Relaxed crystal structures

AlSb3O6 (Cmc21), relaxed in r2SCANh:
{"group": "Cmc2_1", "cell": {"a": 9.423, "b": 13.629, "c": 4.903}, "sites": [["Sb", "4a", 0, 0.1157, 0], ["Sb", "8b", 0.1876, 0.3652, -0.061], ["Al", "4a", 0, 0.2873, 0.5122], ["O", "4a", 0, 0.2497, 0.1726], ["O", "4a", 0, 0.4022, 0.6854], ["O", "8b", 0.1635, 0.2533, 0.6683], ["O", "8b", 0.1548, 0.0749, 0.2404]]}

Bi3InO6 (Cmc21), relaxed in r2SCANh:
{"group": "Cmc2_1", "cell": {"a": 9.613, "b": 11.76, "c": 5.624}, "sites": [["Bi", "4a", 0, 0.098, 0], ["Bi", "8b", 0.206, 0.371, -0.0327], ["In", "4a", 0, 0.366, 0.4815], ["O", "4a", 0, 0.2777, 0.1617], ["O", "4a", 0, 0.4703, 0.8057], ["O", "8b", 0.1703, 0.2816, 0.6394], ["O", "8b", 0.1436, 0.031, 0.2531]]}

GaSb3O6 (Cmc21), relaxed in r2SCANh:
{"group": "Cmc2_1", "cell": {"a": 9.478, "b": 13.554, "c": 4.984}, "sites": [["Sb", "4a", 0, 0.1134, 0], ["Sb", "8b", 0.1873, 0.3654, -0.0632], ["Ga", "4a", 0, 0.2868, 0.5008], ["O", "4a", 0, 0.2522, 0.1492], ["O", "4a", 0, 0.4047, 0.6929], ["O", "8b", 0.1692, 0.2532, 0.6677], ["O", "8b", 0.1516, 0.0762, 0.2455]]}

GaSb3O6 (Cc), relaxed in r2SCANh:
{"group": "Cc", "cell": {"a": 9.737, "b": 12.722, "c": 5.334, "beta": 87.67}, "sites": [["Sb", "4a", 0, 0.1208, 0], ["Sb", "4a", 0.1749, 0.3976, -0.1918], ["Sb", "4a", -0.2404, 0.3631, -0.0443], ["Ga", "4a", -0.0222, 0.3131, 0.4576], ["O", "4a", -0.0565, 0.2616, 0.1479], ["O", "4a", 0.0435, 0.4434, 0.5576], ["O", "4a", 0.146, 0.2599, 0.582], ["O", "4a", -0.1794, 0.2905, 0.6502], ["O", "4a", 0.0876, 0.0806, 0.3084], ["O", "4a", -0.1735, 0.0514, 0.0925]]}

GaAs3O6 (Cmc21), relaxed in r2SCANh:
{"group": "Cmc2_1", "cell": {"a": 8.661, "b": 13.427, "c": 5.337}, "sites": [["As", "4a", 0, 0.1255, 0], ["As", "8b", 0.1821, 0.3773, -0.1727], ["Ga", "4a", 0, 0.2844, 0.4641], ["O", "4a", 0, 0.2427, 0.148], ["O", "4a", 0, 0.4169, 0.6238], ["O", "8b", 0.1739, 0.2658, 0.655], ["O", "8b", 0.1557, 0.0681, 0.1785]]}
